Relaxed structures: Pnna BiTaO4(010) on P3221 SiO2(10-10)

1 cell of BiTaO4(010) on 1 of SiO2(10-10), with [001] along [1-210]; the film is strained by −1.8% and −4.5% in the plane and +1.2% along its normal. The learned potential PET-MAD placed the film on the substrate, for up to three pairs of terminations. DFT then relaxed up to 6 Å on each side of the interface, with the rest of the substrate held and the rest of the film rigid, and the same atoms of each slab alone.

The interface (8 Bi, 62 O, 15 Si and 8 Ta atoms), relaxed in r2SCAN+rVV10:
93
Lattice="4.874 0 0 0 5.3827 0 0 0 60.48" pbc="T T F"
O 4.473 4.505 7.546
Si 4.843 3.753 8.797
O 4.135 2.419 9.339
O 1.075 4.196 9.893
O 2.128 1.178 10.483
Si 3.595 1.794 10.729
Si 1.16 5.38 11.005
O 4.555 0.599 11.235
O 3.562 2.972 11.831
O 1.696 4.76 12.388
Si 2.619 3.579 12.991
O 1.676 2.396 13.556
O 3.544 4.193 14.156
O 4.529 1.19 14.724
Si 1.132 1.794 14.95
Si 3.569 0 15.25
O 2.092 0.604 15.476
O 1.107 2.984 16.045
O 4.112 4.779 16.643
Si 0.173 3.588 17.211
O 4.112 2.398 17.779
O 1.107 4.193 18.377
O 2.092 1.19 18.945
Si 3.569 1.794 19.171
Si 1.132 0 19.471
O 4.529 0.604 19.697
O 3.544 2.984 20.266
O 1.675 4.779 20.864
Si 2.61 3.588 21.432
O 1.675 2.398 22
O 3.544 4.193 22.598
O 4.529 1.19 23.167
Si 1.132 1.794 23.392
Si 3.575 0.002 23.692
O 2.095 0.602 23.914
O 1.083 2.96 24.509
O 4.152 4.806 25.079
Si 0.14 3.572 25.666
O 3.979 2.459 26.206
O 1.104 4.093 26.867
O 1.914 1.232 27.331
Si 3.445 1.759 27.562
O 4.343 0.461 27.867
Si 1.004 5.372 27.87
O 3.479 2.752 28.838
O 1.444 4.966 29.364
Bi 1.561 2.902 29.818
O 0.171 1.55 31.483
O 2.447 3.556 31.651
O 2.713 0.901 32.034
Ta 3.718 2.487 32.599
Ta 1.088 0.249 32.67
O 4.833 4.087 32.727
O 0.229 1.457 33.888
O 1.968 4.991 34.336
O 2.878 2.4 34.391
Bi 3.504 0.473 35.569
Bi 1.2 3.165 35.565
O 1.957 1.339 36.749
O 2.746 4.032 36.747
O 4.811 2.521 37.836
O 4.763 5.212 37.837
Ta 1.135 1.05 38.538
Ta 3.568 3.741 38.541
O 2.26 2.581 39.24
O 2.44 5.273 39.238
O 0.308 1.313 40.338
O 4.395 4.003 40.336
Bi 3.639 0.445 41.521
Bi 1.065 3.132 41.516
O 4.393 2.271 42.698
O 0.308 4.961 42.699
O 2.391 1.074 43.786
O 2.316 3.768 43.788
Ta 3.571 2.558 44.492
Ta 1.132 5.25 44.489
O 4.719 1.046 45.193
O 4.861 3.735 45.195
O 2.74 2.289 46.285
O 1.96 4.984 46.288
Bi 3.504 0.473 47.47
Bi 1.2 3.165 47.466
O 1.82 1.23 48.536
O 2.826 3.981 48.6
O 4.439 1.978 49.701
O 0.202 4.692 49.754
Ta 1.073 0.899 50.371
Ta 3.551 3.494 50.397
O 1.965 2.604 50.844
O 2.725 5.372 50.976
O 0.423 0.818 52.209
O 4.076 3.599 52.286
Bi 3.532 0.099 52.915

The strained slab of Pnna BiTaO4(010) alone (8 Bi, 32 O and 8 Ta atoms), relaxed in r2SCAN+rVV10:
48
Lattice="4.874 0 0 0 5.3827 0 0 0 35.84" pbc="T T F"
Bi 1.189 3.491 6.534
O 0.642 0.004 7.139
O 4.274 2.799 7.209
O 1.99 3.617 8.466
O 2.749 1.018 8.563
Ta 1.181 0.112 9.026
Ta 3.662 2.712 9.069
O 0.281 1.633 9.724
O 4.511 4.311 9.672
O 1.903 5.007 10.827
O 2.891 2.369 10.891
Bi 3.523 0.453 11.971
Bi 1.219 3.145 11.966
O 2.765 4.012 13.148
O 1.976 1.319 13.15
O 4.83 2.501 14.237
O 4.782 5.192 14.238
Ta 1.153 1.03 14.94
Ta 3.587 3.721 14.942
O 2.279 2.561 15.642
O 2.459 5.253 15.64
O 0.326 1.293 16.739
O 4.414 3.983 16.738
Bi 3.658 0.425 17.922
Bi 1.084 3.112 17.917
O 4.412 2.251 19.099
O 0.327 4.941 19.101
O 2.41 1.054 20.188
O 2.334 3.748 20.19
Ta 3.59 2.538 20.894
Ta 1.151 5.23 20.891
O 4.738 1.026 21.594
O 0.006 3.715 21.596
O 2.759 2.268 22.687
O 1.979 4.964 22.69
Bi 3.523 0.453 23.871
Bi 1.219 3.145 23.867
O 1.839 1.21 24.937
O 2.845 3.961 25.002
O 4.458 1.958 26.103
O 0.221 4.671 26.155
Ta 1.092 0.879 26.773
Ta 3.57 3.474 26.799
O 1.984 2.584 27.246
O 2.744 5.352 27.377
O 0.442 0.798 28.61
O 4.095 3.579 28.687
Bi 3.551 0.079 29.316

The interface (8 Bi, 62 O, 15 Si and 8 Ta atoms), relaxed in r2SCAN+rVV10:
93
Lattice="4.874 0 0 0 5.3827 0 0 0 57.6" pbc="T T F"
O 0.984 3.945 7.036
O 2.753 0.761 7.275
Si 1.468 5.165 7.826
Si 3.839 1.584 8.044
O 0.406 1.032 8.132
O 3.558 2.802 8.988
O 1.97 4.863 9.39
Si 2.636 3.586 10.085
O 1.626 2.469 10.66
O 3.572 4.16 11.271
O 4.532 1.18 11.795
Si 1.129 1.802 12.04
Si 3.569 0 12.34
O 2.092 0.604 12.566
O 1.107 2.984 13.135
O 4.112 4.779 13.733
Si 0.173 3.588 14.301
O 4.112 2.398 14.869
O 1.107 4.193 15.467
O 2.092 1.19 16.035
Si 3.569 1.794 16.261
Si 1.132 0 16.561
O 4.529 0.604 16.787
O 3.544 2.984 17.356
O 1.675 4.779 17.954
Si 2.61 3.588 18.522
O 1.675 2.398 19.09
O 3.544 4.193 19.688
O 4.529 1.19 20.256
Si 1.132 1.794 20.482
Si 3.569 0 20.782
O 2.092 0.604 21.008
O 1.107 2.984 21.577
O 4.158 4.816 22.172
Si 0.198 3.614 22.749
O 4.086 2.527 23.398
O 1.174 4.143 23.911
O 2.136 1.144 24.23
Si 3.53 1.79 24.707
Si 1.228 0.011 24.918
O 4.6 0.617 25.135
O 3.268 2.683 26.029
O 1.915 4.957 26.316
O 0.839 2.77 27.121
Si 2.24 3.496 27.073
Bi 4.582 1.039 27.867
O 3.129 3.821 28.405
O 2.507 1.186 28.663
O 0.487 4.981 29.616
O 0.082 2.13 29.709
Ta 4.005 3.784 30.236
Ta 1.732 1.112 30.365
O 2.502 2.705 31.033
O 3.04 5.28 31.07
O 4.792 3.448 32.017
O 0.822 0.754 32.144
Bi 4.072 1.581 33.229
Bi 1.502 4.273 33.233
O 0.745 2.449 34.41
O 4.83 5.138 34.412
O 2.81 0.937 35.499
O 2.761 3.628 35.5
Ta 1.566 2.158 36.205
Ta 4.007 4.85 36.202
O 0.258 0.997 36.904
O 0.439 3.689 36.902
O 2.393 2.419 38
O 3.18 5.113 38.001
Bi 3.938 1.548 39.179
Bi 1.637 4.244 39.184
O 2.391 0.688 40.361
O 3.18 3.378 40.363
O 0.39 4.873 41.45
O 0.314 2.185 41.452
Ta 1.569 0.975 42.156
Ta 4.004 3.666 42.153
O 2.859 2.151 42.858
O 2.717 4.845 42.856
O 0.739 0.705 43.949
O 4.832 3.401 43.952
Bi 4.072 1.581 45.129
Bi 1.502 4.273 45.133
O 4.692 5.029 46.199
O 0.824 2.398 46.264
O 2.437 0.395 47.365
O 3.074 3.108 47.417
Ta 3.946 4.698 48.035
Ta 1.549 1.911 48.061
O 4.838 1.02 48.508
O 0.723 3.789 48.639
O 2.075 2.016 49.949
O 3.296 4.617 49.872
Bi 1.53 3.898 50.578
